Relaxed crystal structures

Hf20V20C30F (C2/m), no spin, relaxed in r2SCAN:
{"group": "C2/m", "cell": {"a": 12.546, "b": 15.763, "c": 10.551, "beta": 125.44}, "sites": [["F", "2a", 0, 0, 0], ["Hf", "4i", 0.3882, 0, 0.561], ["Hf", "8j", 0.3866, 0.2001, 0.5587], ["Hf", "8j", 0.3862, 0.3999, 0.5566], ["Hf", "4i", 0.3881, 0, 0.0579], ["Hf", "8j", 0.3869, 0.2002, 0.0582], ["Hf", "8j", 0.3851, 0.3996, 0.0607], ["V", "4i", 0.1547, 0, 0.237], ["V", "8j", 0.1491, 0.1995, 0.228], ["V", "8j", 0.149, 0.4, 0.2274], ["V", "4i", 0.1503, 0, 0.7269], ["V", "8j", 0.151, 0.2004, 0.729], ["V", "8j", 0.1499, 0.4003, 0.7288], ["C", "4i", 0.2518, 0, 0.1305], ["C", "8j", 0.2473, 0.1997, 0.1274], ["C", "8j", 0.2471, 0.3997, 0.1274], ["C", "4i", 0.2485, 0, 0.6288], ["C", "8j", 0.2479, 0.2004, 0.6285], ["C", "8j", 0.2461, 0.3998, 0.6256], ["C", "4i", 0.0008, 0, 0.2546], ["C", "8j", -0.0002, 0.1998, 0.2508], ["C", "8j", -0.0003, 0.3997, 0.2495]]}

Hf20V20C29O (C2/m), no spin, relaxed in r2SCAN:
{"group": "C2/m", "cell": {"a": 12.525, "b": 15.745, "c": 10.512, "beta": 125.56}, "sites": [["O", "2a", 0, 0, 0], ["Hf", "4i", 0.3868, 0, 0.3082], ["Hf", "8j", 0.3866, 0.1998, 0.3078], ["Hf", "8j", 0.387, 0.3997, 0.3083], ["Hf", "4i", 0.3868, 0, 0.8087], ["Hf", "8j", 0.3868, 0.2002, 0.8082], ["Hf", "8j", 0.3848, 0.3994, 0.8052], ["V", "4i", 0.1536, 0, 0.9759], ["V", "8j", 0.1495, 0.1997, 0.9777], ["V", "8j", 0.149, 0.3999, 0.9771], ["V", "4i", 0.1492, 0, 0.4776], ["V", "8j", 0.1497, 0.2003, 0.4781], ["V", "8j", 0.1491, 0.4002, 0.4769], ["C", "4i", 0.2478, 0, 0.8781], ["C", "8j", 0.248, 0.2003, 0.8783], ["C", "8j", 0.2488, 0.4001, 0.8784], ["C", "4i", 0.2467, 0, 0.3768], ["C", "8j", 0.2469, 0.1999, 0.3773], ["C", "8j", 0.2476, 0.3999, 0.3776], ["C", "4g", 0, 0.1983, 0], ["C", "4g", 0, 0.3997, 0], ["C", "2c", 0, 0, 0.5], ["C", "4h", 0, 0.2001, 0.5], ["C", "4h", 0, 0.4, 0.5]]}

V16H (P-4m2), no spin, relaxed in r2SCAN:
{"group": "P-4m2", "cell": {"a": 5.992, "c": 5.99}, "sites": [["H", "1a", 0, 0, 0], ["V", "4j", 0.2616, 0, 0.1326], ["V", "4j", 0.2522, 0, 0.6213], ["V", "4k", 0.2496, 0.5, 0.1236], ["V", "4k", 0.2474, 0.5, 0.6244]]}
